Relaxed structures: In0.25Ga0.75As0.3125Sb0.6875/In0.25Al0.125Ga0.625As0.125Sb0.875 on InAs(001)

Each layer is strained to the substrate's lattice, and an alloy is one quasirandom cell.

Bulk In0.25Al0.125Ga0.625As0.125Sb0.875, strained in its (001) plane (2 Al, 2 As, 10 Ga, 4 In and 14 Sb atoms), relaxed in r2SCAN+rVV10:
32
Lattice="8.6069 0 0 0 8.6069 0 0 0 12.4655" pbc="T T T"
Ga 4.294 4.367 0.748
Ga 0.014 4.366 0.782
In 4.205 8.555 0.846
Ga 0.109 8.524 0.876
Sb 2.172 4.422 2.3
Sb 6.437 4.416 2.284
As 2.08 8.474 2.392
Sb 6.531 8.502 2.375
In 2.135 2.078 3.827
In 6.467 2.181 3.918
Ga 2.218 6.519 3.914
Ga 6.369 6.439 3.992
Sb 0.019 6.459 5.425
As 4.268 6.472 5.395
Sb 0.023 2.148 5.617
Sb 4.277 2.153 5.588
Ga 4.268 4.458 6.924
Al 4.281 8.455 6.928
Ga 0.034 4.364 7.009
Ga 0.014 8.548 7.04
Sb 2.156 4.34 8.543
Sb 6.451 4.412 8.462
Sb 6.435 8.495 8.488
Sb 2.167 8.572 8.566
In 6.468 2.149 10.115
Al 2.143 2.164 10.099
Ga 2.134 6.441 10.102
Ga 6.484 6.452 10.113
Sb 4.3 6.398 11.575
Sb 4.212 2.224 11.722
Sb 0.019 6.466 11.666
Sb 0.096 2.126 11.818

A superlattice of the two layers (2 Al, 10 As, 32 Ga, 14 In and 38 Sb atoms), relaxed in r2SCAN:
96
Lattice="8.6069 0 0 0 8.6069 0 0 0 36.8798" pbc="T T T"
Ga 4.257 4.432 0.595
Ga 0.057 4.362 0.723
Ga 4.334 8.487 0.692
In 8.529 8.562 0.787
Sb 6.433 4.348 2.101
As 6.314 8.565 2.161
Sb 2.187 4.34 2.263
Sb 2.243 8.58 2.325
In 6.409 2.064 3.722
Ga 2.197 2.168 3.802
Ga 2.165 6.445 3.824
In 6.449 6.546 3.801
Sb 0.082 2.118 5.38
Sb 0.11 6.487 5.422
Sb 4.203 6.479 5.41
Sb 4.227 2.128 5.454
Ga 0.05 4.3 6.891
Ga 4.277 4.335 6.871
Ga 0.164 0 6.995
Ga 4.172 8.572 6.984
Sb 6.441 4.395 8.328
Sb 6.456 8.509 8.341
Sb 2.193 4.302 8.447
As 2.186 8.59 8.474
Ga 2.266 2.048 9.859
In 6.33 2.153 9.925
Ga 2.179 6.537 9.914
Ga 6.433 6.448 9.967
As 0.018 6.421 11.23
Sb 0.11 2.199 11.32
As 4.284 6.484 11.335
As 4.179 2.117 11.418
Ga 4.231 4.318 12.674
Ga 0.069 4.43 12.672
In 8.561 8.498 12.847
Ga 4.303 8.59 12.77
Sb 6.467 4.309 14.08
As 6.32 0.004 14.19
Sb 2.133 4.34 14.301
Sb 2.239 8.591 14.435
In 6.474 2.086 15.78
In 6.43 6.528 15.752
Ga 2.127 2.198 15.88
Ga 2.179 6.424 15.889
Sb 4.232 2.234 17.428
Sb 4.246 6.391 17.428
Sb 0.066 6.493 17.42
Sb 0.07 2.116 17.538
Ga 4.3 4.326 18.984
Ga 0.001 4.364 18.959
Ga 0.125 8.54 19.088
In 4.19 8.602 19.065
Sb 2.154 4.396 20.49
Sb 6.448 4.412 20.489
As 2.078 8.493 20.61
Sb 6.533 8.505 20.564
In 2.124 2.083 22.043
In 6.473 2.176 22.111
Ga 2.216 6.507 22.087
Ga 6.369 6.442 22.18
Sb 0.021 6.457 23.6
As 4.264 6.466 23.57
Sb 0.014 2.149 23.816
Sb 4.282 2.154 23.772
Ga 4.269 4.458 25.101
Al 4.28 8.453 25.096
Ga 0.029 4.368 25.187
Ga 0.012 8.542 25.212
Sb 6.449 4.414 26.632
Sb 6.435 8.489 26.648
Sb 2.155 4.339 26.707
Sb 2.165 8.572 26.722
Ga 2.134 6.445 28.25
In 6.473 2.145 28.267
Al 2.138 2.159 28.251
Ga 6.485 6.453 28.27
Sb 4.298 6.408 29.711
Sb 0.022 6.461 29.81
Sb 4.209 2.214 29.857
Sb 0.098 2.124 29.97
Ga 4.282 4.368 31.319
Ga 0.019 4.367 31.397
Ga 0.109 8.514 31.479
In 4.217 8.555 31.454
Sb 6.411 4.425 32.847
Sb 2.192 4.428 32.895
As 2.083 8.458 32.98
Sb 6.539 8.502 32.984
In 2.156 2.065 34.382
In 6.454 2.205 34.486
Ga 2.238 6.521 34.52
Ga 6.34 6.424 34.574
Sb 0.004 6.386 35.961
As 4.278 6.489 36.015
Sb 0.035 2.234 36.128
Sb 4.274 2.124 36.16
